Relaxed structures from a DFT study of a Si dangling bond (backed by two Si and one O) near the interface of Al2O3 on Si(001)

They can include metastable forms and reference structures, such as a clean host or a free molecule. Learned potentials proposed many of the starting structures, and made any amorphous part.

A reaction's end (Al54FH5O93Si104), relaxed in r2SCAN:
257
Lattice="10.8885 0 0 0 10.8885 0 0.0498 0.3116 31.9149" pbc="T T T"
O 1.467 4.252 0.021
O 4.047 7.094 0.101
Si 8.375 2.578 0.549
Si 0.249 5.296 0.519
Si 5.117 5.92 0.529
Si 6.015 10.428 0.49
Si 7.748 8.762 0.628
Si 10.703 0.435 0.678
Si 2.575 3.192 0.679
Si 3.053 8.255 0.706
Si 6.877 1.333 1.84
Si 1.396 6.96 1.799
Si 6.82 6.972 1.829
Si 1.445 1.55 1.942
Si 9.581 4.162 1.867
Si 9.504 9.691 1.877
Si 4.116 4.338 1.975
Si 4.324 9.676 1.993
Si 5.528 2.838 3.143
Si 8.223 5.589 3.15
Si 2.857 0.158 3.22
Si 0.049 8.312 3.164
Si 8.22 0.132 3.343
Si 0.024 2.853 3.313
Si 2.721 5.659 3.303
Si 5.558 8.266 3.364
Si 6.877 4.213 4.529
Si 1.436 9.673 4.536
Si 4.172 1.536 4.589
Si 1.4 4.245 4.635
Si 9.575 6.954 4.553
Si 9.585 1.497 4.673
Si 4.124 6.955 4.664
Si 6.896 9.637 4.701
Si 5.516 5.555 5.933
Si 0.094 0.122 5.952
Si 5.507 0.156 5.98
Si 2.79 2.873 5.957
Si 8.213 2.889 5.966
Si 0.039 5.612 5.963
Si 2.768 8.338 5.967
Si 8.265 8.278 6.005
Si 1.435 1.494 7.321
Si 6.872 1.517 7.34
Si 4.163 4.221 7.309
Si 9.58 4.241 7.33
Si 6.868 6.912 7.325
Si 1.42 6.966 7.327
Si 4.131 9.682 7.334
Si 9.633 9.663 7.327
Si 2.776 0.138 8.704
Si 8.263 0.142 8.67
Si 0.058 2.858 8.671
Si 5.502 2.875 8.69
Si 2.813 5.594 8.654
Si 8.23 5.581 8.707
Si 0.08 8.323 8.702
Si 5.505 8.298 8.669
Si 4.149 1.5 10.034
Si 1.449 4.227 9.994
Si 9.594 6.974 10.039
Si 6.896 9.656 10.01
Si 9.598 1.498 10.071
Si 6.872 4.216 10.062
Si 4.157 6.938 10.057
Si 1.417 9.672 10.09
Si 5.554 0.148 11.346
Si 0.102 5.609 11.329
Si 8.205 2.839 11.429
Si 2.773 2.852 11.372
Si 5.556 5.605 11.428
Si 2.783 8.289 11.419
Si 8.236 8.319 11.42
Si 0.052 0.138 11.471
Si 9.615 4.273 12.648
Si 4.183 4.179 12.69
Si 4.215 9.67 12.673
Si 6.857 1.444 12.82
Si 1.431 1.526 12.796
Si 1.401 6.926 12.779
Si 6.928 6.962 12.832
Si 9.538 9.677 12.846
Si 2.84 5.519 14.015
Si 2.898 11.012 14.038
Si 5.484 2.836 14.127
Si 10.866 2.936 14.059
Si 8.372 5.578 14.131
Si 5.54 8.388 14.116
Si 10.889 8.273 14.164
Si 8.164 11.006 14.294
Si 4.163 6.945 15.307
Si 1.472 9.688 15.319
Si 6.999 4.133 15.369
Si 1.451 4.204 15.373
Si 9.528 1.634 15.53
Si 4.121 1.492 15.561
Si 9.59 6.935 15.682
Si 6.758 9.649 15.743
Si 0.506 0.602 16.4
Si 5.797 5.742 16.469
Si 2.178 2.305 16.581
Si 2.676 8.184 16.62
Si 0.524 5.837 16.756
Si 7.979 2.711 17.039
Si 5.589 0.43 17.101
O 1.52 7.103 17.122
Si 7.917 8.021 17.055
O 6.809 6.771 17.287
F 5.025 4.698 17.421
O 6.96 1.388 17.503
H 0.184 0.297 17.823
O 3.548 8.819 17.815
H 3.877 6.509 18.077
O 2.181 2.38 18.244
O 0.472 5.083 18.212
O 8.45 8.677 18.428
O 8.26 3.365 18.467
H 3.501 6.017 18.485
O 5.191 0.381 18.741
Al 1.593 0.868 19.286
Al 1.036 3.64 19.26
O 1.454 10.05 19.297
Al 7.003 0.889 19.419
Al 3.727 8.254 19.448
O 8.764 0.601 19.589
O 5.454 7.646 19.595
O 0.315 2.062 19.675
O 2.468 4.662 19.678
Al 1.13 6.061 19.797
O 5.411 4.723 19.9
O 7.911 5.619 19.878
Al 8.619 9.618 19.942
O 2.222 7.493 20.018
Al 6.255 6.178 20.056
O 10.671 7.221 20.124
Al 7.605 3.785 20.154
O 6.563 2.3 20.325
O 6.894 10.169 20.341
Al 4.417 0.202 20.428
Al 0.839 8.797 20.371
O 2.876 1.059 20.513
Al 9.808 1.595 20.627
Al 3.9 4.428 20.625
O 0.209 4.688 20.565
Al 9.11 6.627 20.729
O 4.263 9.393 20.708
O 10.142 9.634 20.817
Al 6.009 8.715 20.994
O 8.068 8.106 21.109
O 9.045 3.124 21.169
O 4.118 3.03 21.665
O 6.093 6.645 21.804
O 5.215 0.727 21.933
O 10.602 0.936 22.043
O 3.4 5.507 22.038
Al 2.78 1.916 22.064
Al 5.838 2.497 22.082
O 6.915 4.058 22.076
O 1.361 9.227 22.126
Al 10.427 4.424 22.157
O 9.07 5.685 22.259
O 1.496 3.135 22.37
Al 10.618 10.041 22.526
Al 4.647 6.478 22.776
O 6.206 9.142 22.76
O 7.355 1.667 22.918
Al 8.195 8.446 22.907
Al 6.658 10.931 22.92
Al 8.31 3.119 22.984
Al 2.163 4.648 22.994
O 0.709 5.609 23.056
Al 7.215 5.576 23.119
O 9.986 8.307 23.194
O 2.156 0.909 23.347
O 3.971 7.973 23.28
O 8.344 10.22 23.263
Al 2.416 8.778 23.418
Al 0.401 1.798 23.53
O 10.053 3.165 23.461
O 5.291 2.732 23.986
O 5.481 5.574 24.006
Al 10.894 6.993 23.955
O 7.647 7.15 23.978
O 7.939 4.345 24.329
Al 4.973 9.185 24.293
O 10.732 10.837 24.251
O 2.985 4.116 24.436
O 5.731 10.832 24.519
O 1.457 7.843 24.582
Al 4.746 4.205 24.72
O 3.194 9.772 24.728
Al 9.121 10.493 24.851
Al 2.143 0.452 25.101
Al 5.071 1.426 25.107
O 1.029 2.059 25.315
O 10.245 6.157 25.365
Al 8.862 5.064 25.606
O 3.442 1.579 25.72
Al 7.391 7.683 25.664
O 5.702 8.293 25.661
O 8.543 9.055 25.715
Al 2.304 3.165 25.868
O 8.558 0.622 26.2
Al 1.991 8.441 26.206
O 1.424 10.222 26.438
O 4.484 4.347 26.498
O 1.842 4.922 26.546
O 7.714 6.101 26.46
O 5.872 2.023 26.579
O 9.866 4.228 26.824
O 3.461 7.441 26.769
Al 0.277 5.746 26.92
Al 3.379 5.706 27.072
Al 7.352 1.379 27.19
O 0.791 7.523 27.189
Al 5.175 8.113 27.429
Al 8.222 9.755 27.38
O 2.721 2.902 27.749
Al 4.718 2.869 27.688
O 7.245 8.292 27.695
Al 0.401 10.864 27.746
Al 9.67 2.982 28.005
O 9.932 9.725 27.975
O 7.959 2.654 28.191
Al 7.61 6.592 28.185
O 7.046 10.892 28.224
O 10.611 1.521 28.344
O 5.648 6.546 28.273
O 4.672 9.43 28.389
O 9.432 6.889 28.542
Al 10.639 8.133 28.494
O 0.515 5.229 28.689
O 4.422 1.357 28.782
Al 1.901 4.196 28.902
O 3.309 5.283 28.858
O 1.794 10.938 28.93
Al 2.693 1.542 28.954
O 5.595 3.778 28.965
Al 5.447 10.758 29.124
O 7.956 5.227 29.306
Al 4.996 5.402 29.423
Al 7.276 3.641 29.542
Al 9.81 5.411 29.625
O 9.907 3.517 29.693
O 1.641 2.687 29.911
O 0.572 8.572 29.895
Al 10.844 2.07 30.186
Al 1.409 9.937 30.374
O 5.709 10.923 30.84
O 0.396 0.42 31.03
O 5.536 5.55 31.035
O 7.536 3.158 31.162
O 10.296 6.02 31.171
H 8.217 8.699 31.157
H 3.447 2.886 31.516
O 2.638 9.62 31.493
O 9.791 1.98 31.883

A reaction's end (Al54FH3O93Si104), relaxed in r2SCAN:
255
Lattice="10.8885 0 0 0 10.8885 0 0.0498 0.3116 31.9149" pbc="T T T"
O 1.447 4.246 0.036
O 4.03 7.097 0.107
Si 8.367 2.582 0.548
Si 0.235 5.299 0.525
Si 5.102 5.925 0.531
Si 6.002 10.433 0.492
Si 7.733 8.766 0.637
Si 10.694 0.441 0.68
Si 2.56 3.192 0.693
Si 3.04 8.259 0.714
Si 6.861 1.343 1.839
Si 1.378 6.968 1.804
Si 6.8 6.979 1.838
Si 9.561 4.171 1.872
Si 9.489 9.7 1.881
Si 1.428 1.554 1.955
Si 4.1 4.346 1.98
Si 4.309 9.685 1.998
Si 5.511 2.846 3.149
Si 2.838 0.162 3.231
Si 8.201 5.596 3.159
Si 0.03 8.32 3.171
Si 8.201 0.142 3.345
Si 10.892 2.862 3.318
Si 2.703 5.667 3.308
Si 5.539 8.276 3.371
Si 6.851 4.225 4.541
Si 1.412 9.682 4.547
Si 4.15 1.546 4.596
Si 1.377 4.256 4.639
Si 9.552 6.965 4.56
Si 9.56 1.509 4.678
Si 4.1 6.968 4.669
Si 6.876 9.651 4.705
Si 5.485 5.571 5.944
Si 0.066 0.135 5.96
Si 5.484 0.168 5.987
Si 2.765 2.885 5.963
Si 8.188 2.899 5.975
Si 0.015 5.621 5.97
Si 2.743 8.347 5.977
Si 8.24 8.292 6.011
Si 1.406 1.51 7.328
Si 4.125 4.24 7.32
Si 9.553 4.255 7.337
Si 6.839 6.931 7.332
Si 1.393 6.976 7.337
Si 4.106 9.694 7.341
Si 9.602 9.678 7.337
Si 6.844 1.531 7.35
Si 2.748 0.152 8.705
Si 8.231 0.156 8.686
Si 0.027 2.871 8.683
Si 5.472 2.898 8.69
Si 2.77 5.603 8.678
Si 8.2 5.599 8.709
Si 0.051 8.336 8.707
Si 5.477 8.315 8.683
Si 4.113 1.529 10.026
Si 1.393 4.243 10.028
Si 9.559 6.993 10.043
Si 6.861 9.678 10.033
Si 9.565 1.515 10.086
Si 6.842 4.238 10.066
Si 4.128 6.95 10.065
Si 1.388 9.687 10.09
Si 5.516 0.199 11.348
Si 2.735 2.859 11.381
Si 8.169 2.865 11.441
Si 0.027 5.623 11.365
Si 5.528 5.62 11.438
Si 2.751 8.303 11.418
Si 8.208 8.332 11.433
Si 0.022 0.148 11.476
Si 4.152 4.185 12.69
Si 9.525 4.302 12.714
Si 4.171 9.716 12.651
Si 1.392 1.533 12.809
Si 6.82 1.491 12.836
Si 1.359 6.943 12.776
Si 6.899 6.978 12.846
Si 9.513 9.69 12.856
Si 2.801 5.529 13.992
Si 10.833 2.955 14.064
Si 5.531 8.463 14.064
Si 2.843 11.002 14.057
Si 5.433 2.864 14.167
Si 8.254 5.579 14.24
Si 10.862 8.28 14.179
Si 8.142 0.158 14.281
Si 4.125 7.029 15.185
Si 1.442 4.197 15.37
Si 1.426 9.686 15.37
Si 9.487 1.671 15.531
Si 4.091 1.471 15.564
Si 6.807 4.186 15.551
Si 9.586 6.936 15.705
Si 6.756 9.686 15.717
Si 0.449 0.614 16.421
Si 2.155 2.287 16.58
Si 5.646 5.948 16.551
Si 2.674 8.154 16.611
Si 0.528 5.808 16.77
Si 7.945 8.089 17.032
Si 5.578 0.423 17.103
Si 7.936 2.724 17.063
O 1.577 7.029 17.144
O 6.792 6.896 17.264
O 6.953 1.373 17.518
F 4.617 5.462 17.685
H 0.135 0.313 17.845
O 3.613 8.714 17.788
O 2.206 2.348 18.243
O 0.471 5.04 18.217
O 8.482 8.73 18.409
O 8.249 3.347 18.493
O 5.186 0.358 18.741
Al 1.618 0.842 19.292
Al 1.087 3.615 19.263
O 1.504 10.018 19.268
Al 7.023 0.87 19.419
Al 3.754 8.249 19.446
O 8.785 0.597 19.6
O 2.53 4.646 19.626
O 5.452 7.603 19.598
O 0.346 2.044 19.681
Al 1.188 6.033 19.769
O 5.524 4.64 19.886
O 7.946 5.622 19.862
Al 8.648 9.624 19.942
Al 6.285 6.155 20.038
O 2.269 7.463 19.996
O 10.714 7.195 20.102
Al 7.571 3.783 20.163
O 6.578 2.257 20.347
O 6.907 10.153 20.331
Al 0.873 8.772 20.351
Al 4.445 11.075 20.435
O 2.898 1.031 20.516
Al 9.826 1.604 20.626
Al 3.959 4.402 20.573
O 0.292 4.664 20.581
Al 9.142 6.628 20.712
O 4.293 9.377 20.706
O 10.183 9.617 20.799
Al 6.034 8.691 20.989
O 8.095 8.104 21.097
O 9.059 3.13 21.163
O 4.151 3.014 21.638
O 6.122 6.621 21.79
O 5.223 0.707 21.954
O 10.618 0.924 22.038
O 3.442 5.48 21.998
Al 2.828 1.889 22.067
Al 5.858 2.476 22.093
O 6.936 4.042 22.08
Al 10.442 4.427 22.146
O 1.394 9.204 22.107
O 9.098 5.687 22.243
O 1.541 3.097 22.379
Al 10.655 10.027 22.512
Al 4.67 6.459 22.759
O 6.229 9.124 22.755
O 7.376 1.653 22.93
Al 8.224 8.433 22.899
Al 6.679 10.914 22.927
Al 8.337 3.104 22.978
Al 2.195 4.631 22.962
O 0.741 5.594 23.05
Al 7.24 5.564 23.112
O 10.014 8.293 23.177
O 2.188 0.874 23.338
O 3.993 7.954 23.268
O 8.366 10.205 23.259
O 10.083 3.16 23.444
Al 2.439 8.762 23.41
Al 0.439 1.799 23.506
Al 10.92 6.978 23.944
O 5.301 2.718 23.98
O 5.505 5.563 23.995
O 7.673 7.138 23.969
O 10.766 10.812 24.242
O 7.969 4.336 24.32
Al 4.992 9.165 24.288
O 3.006 4.123 24.425
O 5.748 10.813 24.522
O 1.477 7.833 24.574
Al 4.765 4.197 24.712
O 3.212 9.745 24.735
Al 9.152 10.478 24.843
Al 2.155 0.437 25.093
Al 5.086 1.41 25.103
O 1.05 2.052 25.294
O 10.267 6.151 25.357
Al 8.885 5.058 25.599
O 3.456 1.567 25.708
Al 7.414 7.673 25.655
O 5.724 8.275 25.653
O 8.569 9.041 25.708
Al 2.324 3.157 25.851
O 8.574 0.605 26.192
Al 2.016 8.438 26.195
O 1.443 10.219 26.438
O 4.504 4.338 26.489
O 7.734 6.091 26.453
O 5.887 2.012 26.572
O 1.86 4.91 26.55
O 9.887 4.222 26.817
O 3.482 7.433 26.761
Al 0.295 5.745 26.914
Al 3.402 5.699 27.063
Al 7.37 1.369 27.18
O 0.813 7.52 27.183
Al 5.196 8.106 27.421
Al 8.241 9.75 27.369
O 2.74 2.89 27.736
Al 4.736 2.862 27.682
O 7.262 8.287 27.686
Al 0.417 10.861 27.744
Al 9.685 2.978 27.998
O 9.949 9.721 27.967
O 7.974 2.65 28.178
Al 7.626 6.587 28.177
O 7.064 10.886 28.22
O 10.626 1.519 28.338
O 5.666 6.54 28.268
O 4.691 9.425 28.378
O 9.449 6.886 28.531
Al 10.657 8.129 28.486
O 0.528 5.228 28.684
O 4.438 1.352 28.777
O 3.327 5.276 28.847
Al 1.916 4.192 28.873
O 1.805 10.938 28.934
Al 2.709 1.539 28.95
O 5.61 3.775 28.96
Al 5.462 10.753 29.118
O 7.97 5.224 29.3
Al 5.01 5.398 29.419
Al 7.293 3.636 29.53
Al 9.823 5.409 29.619
O 9.915 3.515 29.687
O 1.654 2.691 29.898
O 0.578 8.573 29.893
Al 10.858 2.074 30.182
Al 1.407 9.941 30.377
O 5.708 10.918 30.838
O 0.394 0.428 31.032
O 5.529 5.557 31.038
O 7.537 3.158 31.153
O 10.293 6.02 31.168
H 8.202 8.701 31.167
H 3.43 2.881 31.532
O 2.629 9.627 31.503
O 9.786 1.988 31.886

A reaction's end (Al54FH5O93Si104), relaxed in HSE06:
257
Lattice="10.8885 0 0 0 10.8885 0 0.0498 0.3116 31.9149" pbc="T T T"
O 1.44 4.244 0.067
O 4.028 7.098 0.123
Si 0.227 5.295 0.537
Si 5.102 5.929 0.534
Si 6 10.431 0.51
Si 8.37 2.581 0.557
Si 10.694 0.453 0.692
Si 2.553 3.195 0.717
Si 3.031 8.254 0.722
Si 7.734 8.777 0.666
Si 6.865 1.344 1.848
Si 1.375 6.965 1.815
Si 6.797 6.983 1.849
Si 9.557 4.172 1.886
Si 9.492 9.713 1.901
Si 1.424 1.561 1.978
Si 4.107 4.351 1.987
Si 4.301 9.685 2.003
Si 2.843 0.169 3.242
Si 5.52 2.853 3.156
Si 8.202 5.605 3.169
Si 0.037 8.329 3.18
Si 0.004 2.872 3.334
Si 2.711 5.673 3.314
Si 8.207 0.155 3.357
Si 5.54 8.284 3.376
Si 6.858 4.233 4.549
Si 4.16 1.555 4.601
Si 1.386 4.265 4.646
Si 9.56 6.974 4.564
Si 1.421 9.689 4.556
Si 9.565 1.519 4.692
Si 4.106 6.976 4.676
Si 6.881 9.659 4.708
Si 5.497 5.583 5.949
Si 0.079 0.147 5.964
Si 5.497 0.18 5.989
Si 2.777 2.897 5.965
Si 8.199 2.913 5.984
Si 0.028 5.635 5.972
Si 8.252 8.305 6.011
Si 2.755 8.358 5.984
Si 1.422 1.522 7.329
Si 4.14 4.25 7.321
Si 9.569 4.269 7.339
Si 6.855 6.946 7.332
Si 1.406 6.988 7.339
Si 4.122 9.707 7.342
Si 9.616 9.69 7.338
Si 6.857 1.542 7.353
Si 2.768 0.169 8.703
Si 8.25 0.172 8.684
Si 0.048 2.888 8.681
Si 5.489 2.912 8.691
Si 2.789 5.618 8.676
Si 8.22 5.617 8.706
Si 5.499 8.334 8.68
Si 0.069 8.352 8.705
Si 4.134 1.541 10.028
Si 1.419 4.256 10.026
Si 9.581 7.008 10.041
Si 6.883 9.696 10.033
Si 9.586 1.534 10.079
Si 6.862 4.257 10.057
Si 4.152 6.967 10.057
Si 1.411 9.703 10.083
Si 5.542 0.217 11.352
Si 2.765 2.878 11.382
Si 8.192 2.889 11.427
Si 0.059 5.642 11.357
Si 5.554 5.641 11.431
Si 2.784 8.326 11.405
Si 8.23 8.347 11.427
Si 0.05 0.171 11.461
Si 4.189 4.204 12.688
Si 9.552 4.323 12.696
Si 4.203 9.726 12.652
Si 1.425 1.546 12.8
Si 6.844 1.528 12.829
Si 1.404 6.963 12.759
Si 6.924 6.991 12.842
Si 9.542 9.714 12.831
Si 10.86 2.972 14.035
Si 2.845 5.554 13.985
Si 2.889 0.141 14.051
Si 10.908 8.31 14.136
Si 5.558 8.469 14.071
Si 8.171 0.185 14.245
Si 5.474 2.905 14.182
Si 8.285 5.594 14.225
Si 4.179 7.017 15.218
Si 1.461 4.221 15.332
Si 1.47 9.701 15.342
Si 9.519 1.685 15.493
Si 4.117 1.511 15.561
Si 6.849 4.233 15.576
Si 9.628 6.983 15.645
Si 6.79 9.737 15.686
Si 0.493 0.638 16.369
Si 2.169 2.325 16.552
Si 5.731 6.003 16.624
Si 2.7 8.159 16.59
Si 0.538 5.838 16.716
Si 7.993 2.726 17.048
Si 8.028 8.174 16.977
Si 5.623 0.481 17.085
O 1.597 7.039 17.113
O 6.899 7 17.241
O 7.036 1.36 17.505
H 0.179 0.354 17.803
H 4.912 5.627 17.781
O 3.602 8.711 17.797
F 4.977 3.219 17.885
O 2.103 2.399 18.213
O 0.445 5.079 18.166
O 8.57 8.804 18.352
O 8.388 3.31 18.481
H 5.13 3.836 18.639
O 5.231 0.384 18.725
Al 0.976 3.646 19.239
Al 1.591 0.876 19.255
O 1.47 10.054 19.293
Al 7.037 0.878 19.401
Al 3.718 8.252 19.45
O 8.79 0.591 19.624
O 0.332 2.051 19.724
O 2.396 4.669 19.689
Al 1.107 6.065 19.732
O 5.411 7.571 19.662
O 5.253 4.718 19.79
O 7.888 5.54 19.871
Al 8.659 9.604 19.921
O 2.222 7.479 19.992
Al 6.232 6.096 20.082
O 10.665 7.235 20.081
Al 7.775 3.71 20.159
O 6.619 2.319 20.291
O 6.933 10.139 20.296
Al 4.419 0.238 20.386
Al 0.846 8.793 20.354
O 2.874 1.08 20.49
O 0.097 4.733 20.5
Al 9.849 1.53 20.664
Al 3.799 4.436 20.659
Al 9.143 6.541 20.706
O 4.277 9.425 20.653
O 10.16 9.623 20.829
Al 6.005 8.742 20.932
O 8.088 8.044 21.063
O 9.12 3.068 21.218
O 4.113 3.024 21.659
O 6.125 6.511 21.821
O 5.271 0.724 21.868
Al 2.706 1.965 22.023
O 10.615 0.889 22.088
Al 5.862 2.487 22.052
O 6.95 4.015 22.057
Al 10.502 4.355 22.149
O 3.41 5.515 22.067
O 1.37 9.199 22.13
O 1.48 3.246 22.251
O 9.09 5.624 22.252
Al 10.624 9.994 22.538
O 6.201 9.112 22.702
Al 4.687 6.45 22.802
O 7.383 1.641 22.908
Al 8.203 8.396 22.855
Al 6.675 10.909 22.875
Al 8.342 3.091 22.995
Al 2.169 4.67 23.017
Al 7.244 5.532 23.098
O 0.715 5.613 23.054
O 9.991 8.281 23.196
O 8.339 10.168 23.239
O 2.109 0.993 23.35
O 3.99 7.944 23.275
Al 2.433 8.745 23.41
O 10.088 3.116 23.502
Al 0.34 1.692 23.627
O 7.648 7.123 23.95
O 5.313 2.711 23.968
O 5.491 5.537 24.035
Al 10.902 6.977 23.962
O 7.964 4.317 24.322
Al 4.986 9.177 24.255
O 10.699 10.805 24.279
O 2.973 4.076 24.439
O 5.755 10.813 24.473
O 1.473 7.833 24.59
O 3.224 9.809 24.63
Al 4.743 4.164 24.715
Al 9.081 10.439 24.84
Al 2.194 0.434 25.093
Al 5.108 1.404 25.084
O 1.039 1.994 25.384
O 10.268 6.129 25.368
Al 8.878 5.045 25.597
Al 7.38 7.652 25.634
O 5.699 8.286 25.64
O 3.477 1.562 25.694
O 8.536 9.007 25.706
Al 2.327 3.12 25.88
O 8.52 0.561 26.192
Al 1.977 8.39 26.233
O 7.727 6.085 26.44
O 1.477 10.182 26.433
O 4.485 4.307 26.49
O 5.882 1.987 26.576
O 1.856 4.878 26.584
O 9.87 4.206 26.821
O 3.462 7.415 26.762
Al 0.279 5.711 26.93
Al 3.408 5.679 27.077
Al 7.353 1.341 27.204
O 0.786 7.486 27.204
Al 5.194 8.097 27.421
Al 8.22 9.729 27.363
Al 4.732 2.835 27.69
O 2.75 2.861 27.742
O 7.235 8.266 27.683
Al 0.422 10.847 27.726
O 9.944 9.708 27.928
Al 9.675 2.961 28.004
O 7.967 2.624 28.185
O 5.645 6.512 28.245
Al 7.614 6.568 28.165
O 7.056 10.859 28.241
O 10.616 1.5 28.336
O 4.69 9.403 28.39
O 9.427 6.875 28.544
Al 10.627 8.122 28.49
O 0.511 5.205 28.69
O 4.432 1.329 28.791
Al 1.909 4.177 28.852
O 3.323 5.254 28.851
O 1.793 10.931 28.934
Al 2.705 1.525 28.965
O 5.607 3.755 28.964
Al 5.455 10.727 29.141
O 7.96 5.205 29.285
Al 5.008 5.38 29.42
Al 7.292 3.619 29.538
Al 9.811 5.394 29.626
O 9.902 3.496 29.686
O 1.647 2.686 29.888
O 0.542 8.594 29.884
Al 10.856 2.064 30.181
Al 1.39 9.941 30.383
O 5.708 10.904 30.855
O 0.398 0.436 31.046
O 5.521 5.57 31.034
O 7.542 3.164 31.164
O 10.291 6 31.172
H 8.211 8.714 31.2
H 3.403 2.877 31.547
O 2.608 9.605 31.503
O 9.789 1.992 31.893
